Relaxed surfaces of PdAgAu (Imm2)

Miller indices refer to the conventional cell with roughly a = 2.9 Å, b = 4.0 Å, c = 8.6 Å. A slab's termination, or an adsorbate's site, needn't be the most stable one. Unless it was free, the lattice is the bulk crystal's, which may come from another functional.

A (110) slab (7 Ag, 7 Au and 7 Pd atoms), relaxed in r2SCAN:
21
Lattice="4.9435 0 0 -2.4677 4.2835 0 0 0 28.4014" pbc="T T F"
Ag -0.022 2.781 7.134
Au 2.437 1.359 7.195
Pd 2.46 4.223 7.254
Pd 0.81 1.409 9.524
Au 3.277 2.842 9.538
Ag 0.815 4.246 9.528
Au 1.628 0.005 11.868
Ag 4.123 1.418 11.863
Pd 1.643 2.85 11.865
Pd 0.003 0.011 14.201
Au 2.46 1.448 14.201
Ag 0.012 2.863 14.201
Ag 3.316 0.021 16.539
Pd 0.837 1.455 16.536
Au -1.649 2.889 16.533
Au 1.659 0.044 18.863
Ag -0.786 1.476 18.873
Pd 1.67 2.897 18.878
Pd 0.055 0.063 21.147
Au 2.526 1.512 21.207
Ag 0.066 2.933 21.267

A (013) slab (7 Ag, 7 Au and 7 Pd atoms), relaxed in r2SCAN with the first 9 atoms held:
21
Lattice="2.8596 0 0 1.4298 7.416 0 0 0 28.4021" pbc="T T F"
Ag 1.43 0.823 11.881
Au 2.86 3.31 11.86
Pd 1.43 5.771 11.876
Pd 2.86 1.652 14.206
Ag 1.43 4.12 14.212
Au 2.86 6.607 14.191
Ag 0 0.001 16.542
Au 1.43 2.488 16.521
Pd 2.86 4.949 16.536
Ag 2.86 1.657 7.188
Au 1.43 4.166 7.188
Pd 2.86 6.589 7.277
Au 2.86 0.021 9.534
Pd 1.43 2.476 9.53
Ag 2.86 4.941 9.561
Ag 2.86 3.292 18.85
Pd 1.43 0.823 18.882
Au 1.43 5.786 18.86
Pd 1.43 4.126 21.126
Au 2.86 1.694 21.197
Ag 2.86 6.592 21.237

A (001) slab (4 Ag, 4 Au and 4 Pd atoms), relaxed in r2SCAN with the first 6 atoms held:
12
Lattice="2.8596 0 0 0 4.0375 0 0 0 30.0676" pbc="T T F"
Ag 1.43 2.019 11.48
Pd 0 0 12.9
Au 1.43 2.019 14.308
Ag 0 0 15.76
Pd 1.43 2.019 17.18
Au 0 0 18.588
Ag 0 0 7.24
Pd 1.43 2.019 8.587
Au 0 0 10.03
Ag 1.43 2.019 20.03
Pd 0 0 21.505
Au 1.43 2.019 22.801

A (015) slab (10 Ag, 10 Au and 10 Pd atoms), relaxed in r2SCAN with the first 12 atoms held:
30
Lattice="2.8596 0 0 1.4298 10.9637 0 0 0 29.6126" pbc="T T F"
Ag 2.86 10.033 11.928
Pd 1.43 7.62 12.448
Au 2.86 5.212 12.956
Ag 1.43 2.787 13.505
Pd 2.86 0.374 14.024
Au 2.86 8.929 14.532
Ag 1.43 6.504 15.081
Pd 2.86 4.091 15.6
Au 1.43 1.683 16.108
Ag 1.43 10.221 16.657
Pd 2.86 7.808 17.176
Au 1.43 5.4 17.684
Ag 1.43 9.812 7.277
Pd 2.86 7.415 7.808
Au 1.43 5.043 8.207
Ag 2.86 2.604 8.69
Pd 1.43 0.229 9.265
Au 1.43 8.753 9.84
Ag 2.86 6.302 10.371
Pd 1.43 3.882 10.846
Au 2.86 1.492 11.355
Ag 2.86 2.986 18.253
Pd 1.43 0.577 18.768
Au 1.43 9.136 19.253
Ag 2.86 6.681 19.76
Pd 1.43 4.228 20.389
Au 2.86 1.873 20.881
Ag 2.86 10.424 21.423
Pd 1.43 8.032 21.809
Au 2.86 5.677 22.322
